Relaxed structures from a DFT study of interstitial O at the coincidence interface of Al3Sc(111) with Ta-terminated WC-type TaN(0001)

They can include metastable forms and reference structures, such as a clean host or a free molecule. Learned potentials proposed many of the starting structures, and made any amorphous part.

A periodic cell (Al54N36OSc18Ta48), relaxed in r2SCAN with the first 36 atoms held:
157
Lattice="8.6688 5.0049 0 -8.6688 5.0049 0 -2.8896 1.6683 25.4146" pbc="T T T"
N -4.333 2.505 21.137
N -1.443 2.498 21.141
N -8.674 5.012 21.141
N -5.771 5.012 21.141
N -2.895 5.012 21.141
N 0.008 5.012 21.141
N 2.885 5.012 21.141
N -7.223 7.51 21.137
N -4.333 7.503 21.141
N -1.443 7.51 21.137
N 1.446 7.503 21.141
N -2.881 10.017 21.141
Ta -5.78 3.341 22.597
Ta -2.886 3.341 22.597
Ta -0.001 3.341 22.597
Ta -10.112 5.842 22.645
Ta -7.223 5.839 22.597
Ta -4.333 5.842 22.645
Ta -1.443 5.839 22.597
Ta 1.446 5.842 22.645
Ta 4.336 5.839 22.597
Ta -5.775 8.346 22.597
Ta -2.89 8.346 22.597
Ta 0.004 8.346 22.597
Al -1.443 2.571 24.921
Al -8.611 4.975 24.921
Al -5.834 4.975 24.921
Al -2.831 4.975 24.921
Al -0.055 4.975 24.921
Al 2.948 4.975 24.921
Al -4.333 7.576 24.921
Al 1.446 7.576 24.921
Al -2.945 9.98 24.921
Sc -4.333 2.505 25.113
Sc -7.223 7.51 25.113
Sc -1.443 7.51 25.113
Sc -7.223 4.173 1.936
Sc -1.443 4.173 1.936
Sc 4.336 4.174 1.936
Al -2.91 1.684 1.966
Al 0.022 1.683 1.964
Al -4.333 4.147 1.968
Al 1.446 4.148 1.964
Al -5.798 6.688 1.963
Al -2.866 6.688 1.967
Al -0.02 6.69 1.966
Al 2.912 6.689 1.967
Al -1.444 9.152 1.967
Sc -4.333 2.505 4.309
Al -1.444 2.511 4.317
Sc 1.447 2.505 4.291
Al -8.662 5.004 4.318
Al -5.782 5.004 4.318
Al -2.876 5.002 4.321
Al -0.004 5.006 4.318
Al 2.898 5.006 4.318
Al 5.769 5.001 4.322
Al -4.332 7.517 4.317
Sc -1.443 7.51 4.309
Al 1.446 7.523 4.32
Al -0.005 3.343 6.648
Al 2.899 3.344 6.647
Al -7.222 5.836 6.647
Al -5.776 3.346 6.683
Al -2.882 3.336 6.683
Sc -4.313 5.832 6.651
Al -1.436 5.841 6.682
Al 4.33 5.841 6.682
Sc 7.207 5.832 6.651
Sc 1.447 5.865 6.651
Al -2.894 8.341 6.682
Al 0.001 8.352 6.683
Al -0.05 1.641 8.919
Al 1.447 4.239 8.921
Al -5.723 6.646 8.92
Al -4.32 4.19 9.037
Al -2.893 6.661 9.035
Al 0.02 6.68 9.037
Al 2.875 6.681 9.035
Al 5.787 6.661 9.035
Al -1.454 9.194 9.037
Sc -7.221 4.198 9.076
Sc -1.422 4.164 9.076
Sc 4.317 4.164 9.076
Sc 1.446 2.505 11.02
Sc -4.332 2.506 11.329
Sc -1.443 7.511 11.328
Al -1.467 2.528 11.552
Al -5.784 4.976 11.552
Al -2.852 4.988 11.562
Al -0.029 5.019 11.552
Al 2.922 5.019 11.553
Al 5.745 4.988 11.562
Al -4.308 7.533 11.552
Al 1.447 7.552 11.562
Al 0.008 9.981 11.552
O -7.222 7.511 12.929
Ta -4.315 5.832 13.83
Ta 1.447 5.863 13.83
Ta -1.461 10.837 13.83
Ta -5.773 3.333 13.911
Ta -2.895 3.34 13.91
Ta -1.447 5.85 13.911
Ta 4.341 5.85 13.91
Ta -2.879 8.345 13.91
Ta -0.003 8.339 13.911
Ta -0.023 3.356 13.951
Ta -7.222 5.814 13.951
Ta -5.752 8.36 13.951
N -4.333 2.506 15.376
N -1.445 2.508 15.367
N -8.666 5.005 15.367
N -5.778 5.005 15.367
N -2.895 5.013 15.364
N -0.001 5.01 15.367
N 2.894 5.009 15.367
N -7.222 7.511 15.42
N -4.33 7.513 15.367
N -1.443 7.511 15.376
N 1.447 7.503 15.364
N -2.88 10.018 15.364
Ta -5.778 3.338 16.805
Ta -2.889 3.342 16.804
Ta -0.002 3.342 16.819
Ta -10.111 5.843 16.795
Ta -7.222 5.838 16.819
Ta -4.334 5.843 16.795
Ta -1.445 5.843 16.805
Ta 1.447 5.842 16.795
Ta 4.338 5.843 16.805
Ta -5.774 8.347 16.819
Ta -2.886 8.346 16.804
Ta 0.002 8.343 16.804
N -4.333 2.506 18.255
N -1.445 2.502 18.258
N -8.671 5.008 18.258
N -5.773 5.008 18.258
N -2.891 5.011 18.253
N 0.004 5.012 18.258
N 2.89 5.012 18.258
N -7.222 7.511 18.263
N -4.33 7.507 18.258
N -1.443 7.511 18.255
N 1.447 7.507 18.253
N -2.884 10.015 18.253
Ta -5.778 3.339 19.704
Ta -2.889 3.34 19.704
Ta 0.001 3.34 19.707
Ta -10.112 5.842 19.709
Ta -7.222 5.841 19.707
Ta -4.332 5.842 19.709
Ta -1.444 5.843 19.704
Ta 1.446 5.843 19.709
Ta 4.337 5.843 19.704
Ta -5.777 8.345 19.707
Ta -2.888 8.345 19.704
Ta 0.002 8.344 19.704

A periodic cell (Al54N36OSc18Ta48), relaxed in r2SCAN with the first 36 atoms held:
157
Lattice="8.6688 5.0049 0 -8.6688 5.0049 0 -2.8896 1.6683 25.4146" pbc="T T T"
N -4.333 2.505 21.137
N -1.443 2.498 21.141
N -8.674 5.012 21.141
N -5.771 5.012 21.141
N -2.895 5.012 21.141
N 0.008 5.012 21.141
N 2.885 5.012 21.141
N -7.223 7.51 21.137
N -4.333 7.503 21.141
N -1.443 7.51 21.137
N 1.446 7.503 21.141
N -2.881 10.017 21.141
Ta -5.78 3.341 22.597
Ta -2.886 3.341 22.597
Ta -0.001 3.341 22.597
Ta -10.112 5.842 22.645
Ta -7.223 5.839 22.597
Ta -4.333 5.842 22.645
Ta -1.443 5.839 22.597
Ta 1.446 5.842 22.645
Ta 4.336 5.839 22.597
Ta -5.775 8.346 22.597
Ta -2.89 8.346 22.597
Ta 0.004 8.346 22.597
Al -1.443 2.571 24.921
Al -8.611 4.975 24.921
Al -5.834 4.975 24.921
Al -2.831 4.975 24.921
Al -0.055 4.975 24.921
Al 2.948 4.975 24.921
Al -4.333 7.576 24.921
Al 1.446 7.576 24.921
Al -2.945 9.98 24.921
Sc -4.333 2.505 25.113
Sc -7.223 7.51 25.113
Sc -1.443 7.51 25.113
Sc -1.451 4.169 1.95
Sc 4.328 4.17 1.948
Sc 1.439 9.173 1.949
Al 0.015 1.678 1.979
Al -4.341 4.146 1.977
Al 1.438 4.145 1.978
Al -5.805 6.685 1.977
Al -2.876 6.684 1.979
Al -0.026 6.683 1.978
Al 2.903 6.683 1.976
Al 5.755 6.683 1.976
Al -1.45 9.149 1.978
Al -1.456 2.502 4.342
Sc 1.432 2.498 4.325
Al -5.797 4.998 4.342
Al -2.896 4.999 4.342
Al -0.019 4.996 4.343
Al 2.883 4.997 4.34
Al 5.762 4.996 4.341
Al -4.346 7.511 4.339
Sc -1.456 7.5 4.325
Al 1.432 7.508 4.339
Sc 4.323 7.502 4.317
Al -0.004 10.002 4.34
Al -2.895 3.335 6.693
Al -0.02 3.328 6.713
Al 2.876 3.334 6.698
Al -7.237 5.831 6.697
Sc -4.353 5.844 6.687
Al -1.464 5.829 6.713
Sc 1.422 5.828 6.69
Al 4.319 5.832 6.691
Sc 7.217 5.824 6.687
Al -2.906 8.337 6.697
Al -0.011 8.334 6.698
Al 2.873 8.335 6.691
Al -4.377 4.18 9
Al 2.832 6.642 9.016
Al 5.763 6.636 9
Al -5.781 6.658 9.05
Al -1.46 9.187 9.05
Al -0.046 1.652 9.075
Sc -1.464 4.162 9.116
Al 1.425 4.177 9.052
Sc 4.315 4.162 9.091
Al -2.928 6.645 9.075
Al -0.008 6.656 9.052
Sc 1.425 9.168 9.091
Sc 1.469 2.504 11.341
Sc -1.433 7.531 11.341
Sc 4.26 7.467 11.296
Al -1.291 2.341 11.592
O -2.687 3.457 11.648
Al -5.802 4.998 11.581
Al 0.01 5.012 11.599
Al 2.906 4.979 11.583
Al 5.759 4.992 11.581
Al -2.956 5.224 11.593
Al 1.429 7.539 11.582
Al -4.352 7.599 11.595
Al 0.068 9.953 11.597
Ta 1.456 5.848 13.839
Ta -5.77 3.349 13.907
Ta 0.009 3.338 13.916
Ta -2.861 3.356 13.858
Ta -7.219 5.846 13.918
Ta 4.348 5.846 13.907
Ta -4.353 5.867 13.857
Ta -1.442 5.85 13.916
Ta -2.883 8.347 13.917
Ta 0.013 8.338 13.921
Ta -5.778 8.358 13.921
Ta -1.432 10.818 13.857
N -4.316 2.516 15.357
N -1.452 2.507 15.354
N -8.662 5.008 15.372
N -5.773 5.014 15.367
N -2.891 5 15.354
N 0.012 5.014 15.361
N 2.893 5.017 15.365
N -7.222 7.513 15.382
N -4.33 7.516 15.372
N -1.442 7.51 15.382
N 1.454 7.508 15.365
N -2.881 10.014 15.367
Ta -5.77 3.342 16.798
Ta -2.884 3.342 16.799
Ta 0.003 3.343 16.802
Ta -10.109 5.845 16.797
Ta -7.219 5.845 16.806
Ta -4.329 5.843 16.797
Ta -1.44 5.842 16.802
Ta 1.451 5.845 16.795
Ta 4.342 5.848 16.798
Ta -5.776 8.348 16.805
Ta -2.884 8.346 16.806
Ta 0.005 8.345 16.805
N -4.33 2.507 18.252
N -1.442 2.505 18.252
N -8.667 5.011 18.254
N -5.772 5.01 18.253
N -2.888 5.01 18.252
N 0.006 5.011 18.253
N 2.892 5.012 18.252
N -7.221 7.512 18.256
N -4.331 7.51 18.254
N -1.441 7.512 18.256
N 1.45 7.509 18.252
N -2.884 10.017 18.253
Ta -5.776 3.34 19.702
Ta -2.887 3.34 19.701
Ta 0.003 3.34 19.703
Ta -10.111 5.843 19.708
Ta -7.221 5.843 19.703
Ta -4.331 5.843 19.708
Ta -1.442 5.843 19.703
Ta 1.448 5.843 19.707
Ta 4.337 5.843 19.702
Ta -5.777 8.346 19.703
Ta -2.887 8.346 19.704
Ta 0.003 8.345 19.703

A periodic cell (Al54N36OSc18Ta48), relaxed in r2SCAN with the first 36 atoms held:
157
Lattice="8.6688 5.0049 0 -8.6688 5.0049 0 -2.8896 1.6683 25.4146" pbc="T T T"
N -4.333 2.505 21.137
N -1.443 2.498 21.141
N -8.674 5.012 21.141
N -5.771 5.012 21.141
N -2.895 5.012 21.141
N 0.008 5.012 21.141
N 2.885 5.012 21.141
N -7.223 7.51 21.137
N -4.333 7.503 21.141
N -1.443 7.51 21.137
N 1.446 7.503 21.141
N -2.881 10.017 21.141
Ta -5.78 3.341 22.597
Ta -2.886 3.341 22.597
Ta -0.001 3.341 22.597
Ta -10.112 5.842 22.645
Ta -7.223 5.839 22.597
Ta -4.333 5.842 22.645
Ta -1.443 5.839 22.597
Ta 1.446 5.842 22.645
Ta 4.336 5.839 22.597
Ta -5.775 8.346 22.597
Ta -2.89 8.346 22.597
Ta 0.004 8.346 22.597
Al -1.443 2.571 24.921
Al -8.611 4.975 24.921
Al -5.834 4.975 24.921
Al -2.831 4.975 24.921
Al -0.055 4.975 24.921
Al 2.948 4.975 24.921
Al -4.333 7.576 24.921
Al 1.446 7.576 24.921
Al -2.945 9.98 24.921
Sc -4.333 2.505 25.113
Sc -7.223 7.51 25.113
Sc -1.443 7.51 25.113
Sc -7.22 4.17 1.943
Sc -1.443 4.175 1.947
Sc 4.333 4.17 1.944
Al -2.909 1.682 1.973
Al 0.023 1.681 1.973
Al -4.333 4.145 1.974
Al 1.447 4.145 1.974
Al -5.797 6.686 1.977
Al -2.871 6.684 1.975
Al -0.016 6.685 1.975
Al 2.911 6.685 1.977
Al -1.444 9.149 1.966
Sc -4.328 2.501 4.321
Al -1.443 2.515 4.327
Sc 1.442 2.502 4.32
Al -8.656 4.998 4.318
Al -5.778 5.003 4.342
Al -2.885 5.01 4.336
Al -0.001 5.011 4.336
Al 2.893 5.002 4.342
Al 5.771 4.998 4.319
Al -4.335 7.517 4.341
Sc -1.443 7.51 4.31
Al 1.449 7.517 4.341
Sc 7.226 5.81 6.625
Al -5.771 3.339 6.701
Al -2.882 3.329 6.707
Al -0.002 3.329 6.706
Al 2.886 3.339 6.701
Al -7.21 5.822 6.669
Sc -4.327 5.842 6.704
Sc 1.443 5.842 6.703
Al 4.326 5.823 6.672
Al -1.442 5.856 6.673
Al -2.897 8.343 6.688
Al 0.011 8.343 6.688
Al 0.033 1.667 8.973
Al -2.908 6.716 9.047
Al 0.025 6.716 9.048
Al 5.754 6.671 8.979
Al -1.44 9.217 9.044
Sc -7.225 4.199 9.095
Al -4.337 4.194 9.072
Al 1.454 4.195 9.069
Sc 4.343 4.199 9.094
Sc -1.441 4.274 9.071
Al -5.75 6.682 9.066
Al 2.864 6.681 9.066
O -1.439 2.315 9.914
Sc -1.444 7.521 11.342
Sc 1.502 2.501 11.376
Sc 4.279 7.507 11.377
Al -5.814 4.988 11.588
Al -2.882 5 11.586
Al -0.003 5 11.587
Al 2.927 4.987 11.59
Al 5.739 4.971 11.603
Al -4.32 7.554 11.581
Al 1.433 7.553 11.582
Al 0.044 9.972 11.604
Al -1.443 2.616 11.705
Ta -4.336 5.844 13.832
Ta 1.45 5.845 13.834
Ta -1.443 10.841 13.827
Ta -5.78 3.342 13.916
Ta -2.896 3.345 13.917
Ta 0.01 3.345 13.917
Ta -7.222 5.84 13.926
Ta -1.443 5.843 13.92
Ta 4.336 5.84 13.927
Ta -5.776 8.347 13.916
Ta -2.886 8.343 13.922
Ta 0 8.342 13.923
N -4.333 2.505 15.382
N -1.443 2.502 15.359
N -8.673 5.009 15.365
N -5.775 5.011 15.366
N -2.893 5.011 15.364
N 0.007 5.011 15.364
N 2.888 5.011 15.366
N -7.223 7.51 15.381
N -4.334 7.506 15.365
N -1.443 7.507 15.382
N 1.448 7.506 15.365
N -2.882 10.014 15.365
Ta -5.777 3.34 16.805
Ta -2.888 3.34 16.804
Ta 0.002 3.34 16.804
Ta -10.112 5.843 16.795
Ta -7.223 5.843 16.805
Ta -4.333 5.843 16.796
Ta -1.443 5.842 16.804
Ta 1.447 5.842 16.796
Ta 4.337 5.843 16.805
Ta -5.778 8.345 16.805
Ta -2.888 8.344 16.805
Ta 0.002 8.344 16.805
N -4.333 2.506 18.256
N -1.443 2.503 18.253
N -8.67 5.01 18.254
N -5.775 5.01 18.254
N -2.89 5.01 18.254
N 0.004 5.01 18.254
N 2.889 5.01 18.254
N -7.222 7.511 18.256
N -4.333 7.508 18.254
N -1.443 7.51 18.256
N 1.447 7.508 18.254
N -2.885 10.015 18.254
Ta -5.778 3.34 19.704
Ta -2.888 3.34 19.703
Ta 0.002 3.34 19.703
Ta -10.112 5.842 19.708
Ta -7.222 5.842 19.703
Ta -4.333 5.842 19.708
Ta -1.443 5.842 19.703
Ta 1.447 5.842 19.708
Ta 4.336 5.842 19.704
Ta -5.778 8.345 19.704
Ta -2.888 8.345 19.704
Ta 0.002 8.345 19.704

A periodic cell (Al54N36OSc18Ta48), relaxed in r2SCAN with the first 36 atoms held:
157
Lattice="8.6688 5.0049 0 -8.6688 5.0049 0 -2.8896 1.6683 25.4146" pbc="T T T"
N -4.333 2.505 21.137
N -1.443 2.498 21.141
N -8.674 5.012 21.141
N -5.771 5.012 21.141
N -2.895 5.012 21.141
N 0.008 5.012 21.141
N 2.885 5.012 21.141
N -7.223 7.51 21.137
N -4.333 7.503 21.141
N -1.443 7.51 21.137
N 1.446 7.503 21.141
N -2.881 10.017 21.141
Ta -5.78 3.341 22.597
Ta -2.886 3.341 22.597
Ta -0.001 3.341 22.597
Ta -10.112 5.842 22.645
Ta -7.223 5.839 22.597
Ta -4.333 5.842 22.645
Ta -1.443 5.839 22.597
Ta 1.446 5.842 22.645
Ta 4.336 5.839 22.597
Ta -5.775 8.346 22.597
Ta -2.89 8.346 22.597
Ta 0.004 8.346 22.597
Al -1.443 2.571 24.921
Al -8.611 4.975 24.921
Al -5.834 4.975 24.921
Al -2.831 4.975 24.921
Al -0.055 4.975 24.921
Al 2.948 4.975 24.921
Al -4.333 7.576 24.921
Al 1.446 7.576 24.921
Al -2.945 9.98 24.921
Sc -4.333 2.505 25.113
Sc -7.223 7.51 25.113
Sc -1.443 7.51 25.113
Sc -7.227 4.173 1.939
Sc -1.446 4.174 1.942
Sc 4.333 4.176 1.939
Al -2.91 1.685 1.972
Al 0.019 1.684 1.973
Al 1.443 4.15 1.973
Al -4.336 4.151 1.971
Al -5.802 6.69 1.97
Al -2.873 6.688 1.971
Al -0.022 6.689 1.971
Al 2.907 6.688 1.971
Al -1.447 9.156 1.972
Sc -4.338 2.509 4.309
Al -1.447 2.516 4.333
Sc 1.441 2.507 4.311
Al -8.675 5.008 4.326
Al -5.788 5.006 4.326
Al -2.884 5.006 4.331
Al -0.011 5.005 4.337
Al 2.888 5.014 4.325
Al 5.769 5.009 4.331
Al -4.337 7.519 4.325
Sc -1.45 7.511 4.308
Al 1.439 7.519 4.33
Sc -1.456 0.842 6.686
Al -0.004 3.343 6.693
Al -2.891 3.351 6.686
Al 2.898 3.372 6.66
Al -7.248 5.819 6.659
Sc -4.342 5.847 6.674
Al -1.453 5.841 6.685
Sc 1.437 5.852 6.686
Al 4.33 5.86 6.679
Al -2.889 8.35 6.677
Al -0.017 8.34 6.68
Al 2.885 8.342 6.677
Al -5.853 6.717 8.865
Al -2.883 1.686 9.048
Al -0.019 1.657 9.034
Al -4.337 4.185 9.027
Al 1.448 4.203 9.036
Sc 4.361 4.239 9.039
Al -2.895 6.68 9.023
Al -0.007 6.668 9.047
Al 2.868 6.674 9.046
Sc 1.405 9.127 9.038
Al -1.451 9.206 9.048
Sc -1.448 4.18 9.086
O -5.555 6.556 10.626
Sc -4.347 2.538 11.34
Sc -1.475 7.511 11.34
Sc 1.417 2.525 11.358
Al -1.466 2.553 11.588
Al -8.625 4.981 11.577
Al -5.826 4.998 11.61
Al -2.854 4.991 11.599
Al -0.05 5.008 11.589
Al 2.936 4.989 11.575
Al 5.744 4.999 11.571
Al 1.439 7.55 11.571
Al -4.345 7.564 11.614
Ta -10.108 5.839 13.83
Ta 1.451 5.842 13.83
Ta -5.779 3.34 13.923
Ta -2.883 3.335 13.925
Ta 0 3.342 13.925
Ta -7.225 5.846 13.919
Ta -4.312 5.831 13.86
Ta -1.436 5.842 13.926
Ta 4.336 5.845 13.917
Ta -5.78 8.348 13.919
Ta -2.888 8.348 13.923
Ta 0 8.345 13.916
N -4.332 2.506 15.382
N -1.441 2.499 15.367
N -8.673 5.007 15.365
N -5.773 5.008 15.369
N -2.88 5.004 15.375
N 0.009 5.011 15.367
N 2.89 5.015 15.365
N -7.218 7.508 15.382
N -4.33 7.508 15.369
N -1.442 7.511 15.383
N 1.447 7.505 15.364
N -2.882 10.017 15.364
Ta -5.776 3.34 16.805
Ta -2.886 3.338 16.808
Ta 0.005 3.339 16.805
Ta -10.111 5.841 16.796
Ta -7.221 5.842 16.805
Ta -4.331 5.842 16.799
Ta -1.44 5.842 16.808
Ta 1.448 5.843 16.796
Ta 4.338 5.843 16.804
Ta -5.776 8.345 16.805
Ta -2.887 8.344 16.805
Ta 0.003 8.344 16.804
N -4.332 2.505 18.257
N -1.441 2.502 18.255
N -8.669 5.009 18.254
N -5.774 5.01 18.255
N -2.889 5.009 18.256
N 0.006 5.009 18.256
N 2.89 5.01 18.254
N -7.221 7.51 18.257
N -4.332 7.508 18.255
N -1.442 7.511 18.257
N 1.447 7.508 18.254
N -2.884 10.015 18.255
Ta -5.777 3.34 19.704
Ta -2.887 3.34 19.705
Ta 0.002 3.34 19.704
Ta -10.111 5.842 19.708
Ta -7.222 5.842 19.704
Ta -4.332 5.842 19.709
Ta -1.443 5.842 19.704
Ta 1.447 5.842 19.709
Ta 4.337 5.842 19.704
Ta -5.777 8.345 19.704
Ta -2.887 8.345 19.704
Ta 0.002 8.345 19.704

A periodic cell (Al54N36OSc18Ta48), relaxed in r2SCAN with the first 36 atoms held:
157
Lattice="8.6688 5.0049 0 -8.6688 5.0049 0 -2.8896 1.6683 25.4146" pbc="T T T"
N -4.333 2.505 21.137
N -1.443 2.498 21.141
N -8.674 5.012 21.141
N -5.771 5.012 21.141
N -2.895 5.012 21.141
N 0.008 5.012 21.141
N 2.885 5.012 21.141
N -7.223 7.51 21.137
N -4.333 7.503 21.141
N -1.443 7.51 21.137
N 1.446 7.503 21.141
N -2.881 10.017 21.141
Ta -5.78 3.341 22.597
Ta -2.886 3.341 22.597
Ta -0.001 3.341 22.597
Ta -10.112 5.842 22.645
Ta -7.223 5.839 22.597
Ta -4.333 5.842 22.645
Ta -1.443 5.839 22.597
Ta 1.446 5.842 22.645
Ta 4.336 5.839 22.597
Ta -5.775 8.346 22.597
Ta -2.89 8.346 22.597
Ta 0.004 8.346 22.597
Al -1.443 2.571 24.921
Al -8.611 4.975 24.921
Al -5.834 4.975 24.921
Al -2.831 4.975 24.921
Al -0.055 4.975 24.921
Al 2.948 4.975 24.921
Al -4.333 7.576 24.921
Al 1.446 7.576 24.921
Al -2.945 9.98 24.921
Sc -4.333 2.505 25.113
Sc -7.223 7.51 25.113
Sc -1.443 7.51 25.113
Sc -7.22 4.185 1.948
Sc -1.439 4.185 1.942
Sc 4.34 4.188 1.938
Al -2.905 1.695 1.971
Al 0.028 1.697 1.968
Al -4.328 4.161 1.973
Al 1.45 4.164 1.977
Al -5.794 6.701 1.97
Al -2.862 6.701 1.968
Al -0.013 6.699 1.975
Al 2.913 6.701 1.972
Al -1.44 9.165 1.976
Sc -4.328 2.529 4.311
Al -1.437 2.529 4.327
Sc 1.452 2.523 4.312
Al -8.657 5.02 4.333
Al -5.783 5.023 4.334
Al -2.868 5.021 4.327
Al 0.001 5.025 4.341
Al 2.899 5.035 4.327
Al 5.772 5.024 4.334
Al -4.324 7.535 4.314
Sc -1.437 7.53 4.319
Al 1.452 7.534 4.337
Al 2.926 3.413 6.627
Sc -4.304 5.861 6.649
Sc -1.445 0.85 6.67
Al -5.774 3.375 6.697
Al -2.858 3.365 6.673
Al 0.002 3.369 6.681
Al -7.217 5.886 6.701
Al -1.427 5.874 6.698
Sc 1.457 5.873 6.702
Al 4.346 5.89 6.69
Al -2.876 8.366 6.696
Al 0.02 8.378 6.7
Al -5.707 6.834 8.833
Al -2.853 1.692 9.037
Al -0.101 1.715 9.004
Al -4.248 4.133 8.985
Al 1.463 4.192 9.047
Sc -7.209 4.246 9.117
Sc -1.427 4.219 9.089
Sc 4.363 4.24 9.08
Al -2.928 6.681 9.068
Al 0.027 6.705 9.054
Al 2.863 6.706 9.061
Al -1.425 9.203 9.054
O -6.137 5.839 10.221
Sc 1.485 2.433 11.298
Sc -1.435 7.49 11.349
Sc 4.353 7.495 11.345
Al -1.427 2.55 11.591
Al -2.878 4.997 11.571
Al -0.007 4.972 11.574
Al 2.919 4.981 11.572
Al 5.781 4.999 11.589
Al -4.253 7.617 11.628
Al 1.45 7.557 11.589
Al -0.028 9.995 11.64
Al -5.78 4.932 11.706
Ta -4.321 5.842 13.837
Ta 1.448 5.837 13.828
Ta -2.888 3.336 13.919
Ta 0.003 3.329 13.913
Ta -7.235 5.834 13.911
Ta -1.441 5.835 13.913
Ta 4.329 5.83 13.916
Ta -5.779 8.33 13.908
Ta -2.881 8.345 13.933
Ta -0.004 8.336 13.93
Ta 2.891 8.329 13.933
Ta -1.459 10.845 13.856
N -1.445 2.5 15.367
N -5.773 5.004 15.362
N -2.889 5.006 15.366
N 0.006 5.003 15.36
N 2.886 5.001 15.361
N -7.223 7.503 15.377
N -4.331 7.503 15.366
N -1.443 7.503 15.386
N 1.445 7.497 15.369
N 4.336 7.504 15.382
N -2.889 10.014 15.374
N -0.01 10.007 15.369
Ta -5.778 3.336 16.807
Ta -2.889 3.336 16.805
Ta 0.002 3.335 16.802
Ta -10.113 5.839 16.801
Ta -7.224 5.838 16.802
Ta -4.334 5.838 16.796
Ta -1.443 5.837 16.804
Ta 1.446 5.836 16.795
Ta 4.334 5.838 16.805
Ta -5.779 8.339 16.801
Ta -2.889 8.34 16.809
Ta 0 8.34 16.808
N -4.333 2.503 18.257
N -1.443 2.501 18.255
N -8.67 5.007 18.256
N -5.776 5.007 18.254
N -2.891 5.007 18.254
N 0.004 5.006 18.253
N 2.888 5.006 18.253
N -7.223 7.507 18.255
N -4.334 7.505 18.254
N -1.444 7.507 18.258
N 1.446 7.504 18.255
N -2.887 10.012 18.256
Ta -5.778 3.338 19.704
Ta -2.888 3.338 19.704
Ta 0.002 3.338 19.703
Ta -10.112 5.841 19.709
Ta -7.223 5.841 19.703
Ta -4.333 5.841 19.708
Ta -1.443 5.84 19.703
Ta 1.446 5.84 19.708
Ta 4.335 5.841 19.704
Ta -5.778 8.343 19.703
Ta -2.889 8.343 19.705
Ta 0.001 8.343 19.705
